Relaxed structures: F-43m BeS(110) on I4/mmm Ba2PbO4(110)

7 cells of BeS(110) on 3 of Ba2PbO4(110), with [1-1-2] along [1-10]; the film is strained by +4.4% and −0.9% in the plane and −0.2% along its normal. The learned potential PET-MAD placed the film on the substrate, for up to three pairs of terminations. DFT then relaxed up to 6 Å on each side of the interface, with the rest of the substrate held and the rest of the film rigid, and the same atoms of each slab alone.

The interface (36 Ba, 77 Be, 72 O, 18 Pb and 77 S atoms), relaxed in r2SCAN+rVV10:
280
Lattice="6.0957 0 0 -3.0478 19.8671 0 0 0 50.4" pbc="T T F"
O 1.032 0.002 7.058
O 4.08 6.624 7.058
O 1.032 13.246 7.058
O 3.252 2.075 8.142
O 0.204 4.543 8.134
Pb -0.179 6.62 8.082
O 0.204 8.698 8.142
O 3.252 11.165 8.134
Pb 2.869 13.242 8.082
O 3.252 15.32 8.142
O 0.204 17.788 8.134
Pb -0.179 19.864 8.082
Ba -0.055 1.981 8.249
Ba 2.993 4.64 8.249
Ba 2.993 8.604 8.249
Ba -0.055 11.262 8.249
Ba -0.055 15.226 8.249
Ba 2.993 17.884 8.249
O 1.633 6.62 9.531
O -1.415 13.243 9.531
O 1.633 19.865 9.531
O 4.775 6.62 9.897
O 1.727 13.243 9.897
O -1.321 19.865 9.897
Pb 0.009 -0.002 11.189
Ba 3.094 1.901 11.243
O -0.03 2.16 11.171
O 3.016 4.461 11.171
Ba 0.05 4.72 11.244
Pb 3.057 6.621 11.189
Ba 0.046 8.524 11.243
O 3.017 8.782 11.171
O -0.032 11.083 11.171
Ba 3.098 11.342 11.244
Pb 0.009 13.243 11.189
Ba 3.094 15.146 11.243
O -0.03 15.405 11.171
O 3.016 17.706 11.171
Ba 0.05 17.965 11.244
O 1.524 0 12.755
O 4.572 0 12.755
O 1.524 6.622 12.755
O 4.572 6.622 12.755
O -1.524 13.245 12.755
O 1.524 13.245 12.755
Pb 3.048 0 14.279
Ba 0 1.917 14.279
O 3.048 2.161 14.279
O 0 4.462 14.279
Ba 3.048 4.705 14.279
Pb 0 6.622 14.279
Ba 3.048 8.54 14.279
O 0 8.783 14.279
O 3.048 11.084 14.279
Ba 0 11.327 14.279
Pb 3.048 13.245 14.279
Ba 0 15.162 14.279
O 3.048 15.406 14.279
O 0 17.706 14.279
Ba 3.048 17.95 14.279
O 1.524 0 15.803
O 4.572 0 15.803
O 1.524 6.622 15.803
O 4.572 6.622 15.803
O -1.524 13.245 15.803
O 1.524 13.245 15.803
Pb 0 0 17.327
Ba 3.048 1.917 17.327
O 0 2.161 17.327
O 3.048 4.462 17.327
Ba 0 4.705 17.327
Pb 3.048 6.622 17.327
Ba 0 8.54 17.327
O 3.048 8.783 17.327
O 0 11.084 17.327
Ba 3.048 11.327 17.327
Pb 0 13.245 17.327
Ba 3.048 15.162 17.327
O 0 15.406 17.327
O 3.048 17.706 17.327
Ba 0 17.95 17.327
O 1.524 0 18.851
O 4.572 0 18.851
O 1.524 6.622 18.851
O 4.572 6.622 18.851
O -1.524 13.245 18.851
O 1.524 13.245 18.851
Ba 3.063 4.702 20.241
Ba 3.063 8.521 20.247
O 2.983 2.16 20.271
O 0.025 8.818 20.255
Ba -0.026 15.168 20.322
O 0.023 17.696 20.348
Ba 0.004 1.851 20.359
O 0.075 4.554 20.431
O 3.036 11.064 20.373
Ba -0.025 11.356 20.362
Pb 3.044 13.236 20.375
O 3.107 15.386 20.372
Ba 3.035 17.988 20.376
Pb -0.02 19.85 20.388
Pb 0.029 6.7 20.452
O 4.606 0.079 21.824
O 1.433 13.251 21.789
O 4.613 6.949 22.033
O 1.618 6.952 22.035
O -1.527 19.847 21.952
O -1.663 13.1 22.058
O 3.437 4.417 22.781
O -0.214 15.353 23.08
O 2.98 17.765 23.127
Ba 2.95 1.953 23.166
Ba -0.011 4.462 23.163
Ba 3.085 15.28 23.223
Ba 2.896 11.374 23.31
Ba -0.058 17.858 23.321
O 0.042 2.002 23.379
O 0.08 11.18 23.352
Pb 3.093 6.343 23.544
Ba -0.062 8.637 23.518
Pb 0.058 13.306 23.451
Pb 2.859 19.807 23.59
O 3.612 8.222 24.466
O 1.61 5.526 24.746
O 1.917 13.485 24.666
O 0.894 19.822 24.665
Be 3.402 0.313 26.018
Be 3.197 8.574 25.955
Be 1.514 14.105 26.011
S 1.655 16.404 26.016
S -2.1 19.248 26.023
S 5.079 5.19 26.072
Be 1.101 5.95 26.111
S -0.628 13.571 26.125
S 3.021 2.368 26.194
S 1.171 8.044 26.231
S 3.452 10.727 26.194
Be 4.796 3.249 26.544
Be 3.398 17.336 26.477
Be -0.879 11.6 26.573
Be 5.98 0.143 27.781
S -0.023 2.276 27.814
Be 4.12 5.849 27.837
S 4.255 7.935 27.798
S 2.497 13.584 27.828
Be -1.617 14.334 27.841
S -1.385 16.453 27.795
Be 0.723 17.141 27.753
S 0.913 19.276 27.817
Be 2.003 3.044 27.86
S 2.088 5.139 27.852
Be 0.186 8.633 27.893
S 0.388 10.771 27.896
Be 2.433 11.468 27.864
Be 2.906 0.146 29.521
S 5.152 5.098 29.545
Be 3.281 8.628 29.525
S -0.531 13.631 29.531
Be 1.53 14.323 29.541
S 1.67 16.452 29.529
S -2.197 19.298 29.52
S 2.994 2.265 29.561
Be 5.036 2.984 29.566
Be 1.105 5.823 29.554
S 1.229 7.941 29.583
S 3.42 10.766 29.576
Be -0.644 11.499 29.587
Be -2.368 17.171 29.556
Be 5.904 0.137 31.26
S -0.063 2.264 31.26
Be 1.985 2.975 31.26
S 2.114 5.102 31.26
Be 4.162 5.813 31.26
S 4.291 7.94 31.26
Be 0.244 8.651 31.26
S 0.372 10.778 31.26
Be 2.421 11.489 31.26
S 2.549 13.616 31.26
Be -1.498 14.328 31.26
S -1.37 16.455 31.26
Be 0.679 17.166 31.26
S 0.807 19.293 31.26
Be 2.856 0.137 32.977
S 2.985 2.264 32.977
Be 5.033 2.975 32.977
S 5.162 5.102 32.977
Be 1.115 5.813 32.977
S 1.243 7.94 32.977
Be 3.292 8.651 32.977
S 3.42 10.778 32.977
Be -0.627 11.489 32.977
S -0.499 13.616 32.977
Be 1.55 14.328 32.977
S 1.678 16.455 32.977
Be -2.369 17.166 32.977
S -2.24 19.293 32.977
Be 5.904 0.137 34.694
S -0.063 2.264 34.694
Be 1.985 2.975 34.694
S 2.114 5.102 34.694
Be 4.162 5.813 34.694
S 4.291 7.94 34.694
Be 0.244 8.651 34.694
S 0.372 10.778 34.694
Be 2.421 11.489 34.694
S 2.549 13.616 34.694
Be -1.498 14.328 34.694
S -1.37 16.455 34.694
Be 0.679 17.166 34.694
S 0.807 19.293 34.694
Be 2.856 0.137 36.411
S 2.985 2.264 36.411
Be 5.033 2.975 36.411
S 5.162 5.102 36.411
Be 1.115 5.813 36.411
S 1.243 7.94 36.411
Be 3.292 8.651 36.411
S 3.42 10.778 36.411
Be -0.627 11.489 36.411
S -0.499 13.616 36.411
Be 1.55 14.328 36.411
S 1.678 16.455 36.411
Be -2.369 17.166 36.411
S -2.24 19.293 36.411
Be 5.904 0.137 38.129
S -0.063 2.264 38.128
Be 1.985 2.975 38.129
S 2.114 5.102 38.128
Be 4.162 5.813 38.129
S 4.291 7.94 38.128
Be 0.244 8.651 38.129
S 0.372 10.778 38.128
Be 2.421 11.489 38.129
S 2.549 13.616 38.128
Be -1.498 14.328 38.129
S -1.37 16.455 38.128
Be 0.679 17.166 38.129
S 0.807 19.293 38.128
Be 2.853 0.14 39.819
S 2.978 2.268 39.846
Be 5.03 2.978 39.819
S 5.155 5.107 39.846
Be 1.111 5.816 39.819
S 1.237 7.945 39.846
Be 3.288 8.655 39.819
S 3.414 10.783 39.846
Be -0.631 11.493 39.819
S -0.505 13.621 39.846
Be 1.546 14.331 39.819
S 1.672 16.459 39.846
Be -2.372 17.169 39.819
S -2.247 19.297 39.846
S -0.06 2.265 41.548
S 2.117 5.104 41.548
S 4.294 7.942 41.548
S 0.375 10.78 41.548
S 2.552 13.618 41.548
S -1.366 16.456 41.548
S 0.811 19.294 41.548
Be 5.907 0.143 41.597
Be 1.988 2.981 41.597
Be 4.165 5.819 41.597
Be 0.247 8.657 41.597
Be 2.424 11.495 41.597
Be -1.495 14.334 41.597
Be 0.682 17.172 41.597
Be 2.576 0.338 42.859
Be 4.753 3.176 42.859
Be 0.834 6.014 42.859
Be 3.011 8.852 42.859
Be -0.908 11.691 42.859
Be 1.269 14.529 42.859
Be -2.649 17.367 42.859
S 2.947 2.297 43.329
S 5.124 5.135 43.329
S 1.205 7.973 43.329
S 3.382 10.811 43.329
S -0.536 13.649 43.329
S 1.641 16.488 43.329
S -2.278 19.326 43.329

The strained slab of F-43m BeS(110) alone (77 Be and 77 S atoms), relaxed in r2SCAN+rVV10:
154
Lattice="6.0957 0 0 -3.0478 19.8671 0 0 0 30.72" pbc="T T F"
S 2.978 2.268 6.719
S 5.155 5.107 6.719
S 1.236 7.945 6.719
S 3.413 10.783 6.719
S -0.506 13.621 6.719
S 1.671 16.459 6.719
S -2.247 19.297 6.719
Be 2.613 0.304 7.167
Be 4.79 3.142 7.167
Be 0.871 5.98 7.167
Be 3.048 8.818 7.167
Be -0.871 11.657 7.167
Be 1.306 14.495 7.167
Be -2.612 17.333 7.167
Be 5.928 0.117 8.443
Be 2.01 2.955 8.443
Be 4.187 5.793 8.443
Be 0.268 8.631 8.443
Be 2.445 11.469 8.443
Be -1.473 14.307 8.444
Be 0.703 17.146 8.443
S -0.04 2.24 8.498
S 2.137 5.079 8.498
S 4.314 7.917 8.498
S 0.395 10.755 8.498
S 2.572 13.593 8.498
S -1.347 16.431 8.498
S 0.83 19.269 8.498
Be 2.874 0.117 10.229
S 2.996 2.246 10.208
Be 5.051 2.955 10.229
S 5.174 5.084 10.208
Be 1.133 5.793 10.229
S 1.255 7.922 10.208
Be 3.31 8.631 10.229
S 3.432 10.76 10.208
Be -0.609 11.469 10.229
S -0.487 13.598 10.208
Be 1.568 14.308 10.229
S 1.69 16.437 10.208
Be -2.35 17.146 10.229
S -2.229 19.275 10.208
Be 5.925 0.113 11.925
S -0.042 2.24 11.924
Be 2.007 2.951 11.925
S 2.135 5.078 11.924
Be 4.184 5.789 11.925
S 4.312 7.917 11.924
Be 0.265 8.628 11.925
S 0.393 10.755 11.924
Be 2.442 11.466 11.925
S 2.57 13.593 11.924
Be -1.477 14.304 11.925
S -1.348 16.431 11.924
Be 0.7 17.142 11.925
S 0.829 19.269 11.924
Be 2.877 0.113 13.642
S 3.006 2.24 13.641
Be 5.054 2.951 13.642
S 5.183 5.078 13.641
Be 1.136 5.789 13.642
S 1.264 7.917 13.641
Be 3.313 8.628 13.642
S 3.441 10.755 13.641
Be -0.606 11.466 13.642
S -0.478 13.593 13.641
Be 1.571 14.304 13.642
S 1.7 16.431 13.641
Be -2.348 17.142 13.642
S -2.219 19.269 13.641
Be 5.925 0.113 15.359
S -0.042 2.24 15.359
Be 2.007 2.951 15.359
S 2.135 5.078 15.359
Be 4.184 5.789 15.359
S 4.312 7.917 15.359
Be 0.265 8.628 15.359
S 0.393 10.755 15.359
Be 2.442 11.466 15.359
S 2.57 13.593 15.359
Be -1.477 14.304 15.359
S -1.348 16.431 15.359
Be 0.7 17.142 15.359
S 0.829 19.269 15.359
Be 2.877 0.113 17.076
S 3.006 2.24 17.076
Be 5.054 2.951 17.076
S 5.183 5.078 17.076
Be 1.136 5.789 17.076
S 1.264 7.917 17.076
Be 3.313 8.628 17.076
S 3.441 10.755 17.076
Be -0.606 11.466 17.076
S -0.478 13.593 17.076
Be 1.571 14.304 17.076
S 1.7 16.431 17.076
Be -2.348 17.142 17.076
S -2.219 19.269 17.076
Be 5.925 0.113 18.793
S -0.042 2.24 18.793
Be 2.007 2.951 18.793
S 2.135 5.078 18.793
Be 4.184 5.789 18.793
S 4.312 7.917 18.793
Be 0.265 8.628 18.793
S 0.393 10.755 18.793
Be 2.442 11.466 18.793
S 2.57 13.593 18.793
Be -1.477 14.304 18.793
S -1.348 16.431 18.793
Be 0.7 17.142 18.793
S 0.829 19.269 18.793
Be 2.874 0.117 20.484
S 2.999 2.245 20.511
Be 5.051 2.955 20.484
S 5.177 5.083 20.511
Be 1.132 5.793 20.484
S 1.258 7.921 20.511
Be 3.309 8.631 20.484
S 3.435 10.759 20.511
Be -0.609 11.469 20.484
S -0.484 13.598 20.511
Be 1.568 14.307 20.484
S 1.693 16.436 20.511
Be -2.351 17.145 20.484
S -2.225 19.274 20.511
S -0.039 2.242 22.213
S 2.138 5.08 22.213
S 4.315 7.918 22.213
S 0.397 10.756 22.213
S 2.574 13.595 22.213
S -1.345 16.433 22.213
S 0.832 19.271 22.213
Be 5.928 0.119 22.262
Be 2.01 2.957 22.262
Be 4.187 5.796 22.262
Be 0.268 8.634 22.262
Be 2.445 11.472 22.262
Be -1.474 14.31 22.262
Be 0.703 17.148 22.262
Be 2.597 0.314 23.524
Be 4.774 3.152 23.524
Be 0.855 5.991 23.524
Be 3.032 8.829 23.524
Be -0.886 11.667 23.524
Be 1.291 14.505 23.524
Be -2.628 17.343 23.524
S 2.968 2.273 23.994
S 5.145 5.111 23.994
S 1.226 7.949 23.994
S 3.403 10.787 23.994
S -0.515 13.626 23.994
S 1.662 16.464 23.994
S -2.257 19.302 23.994
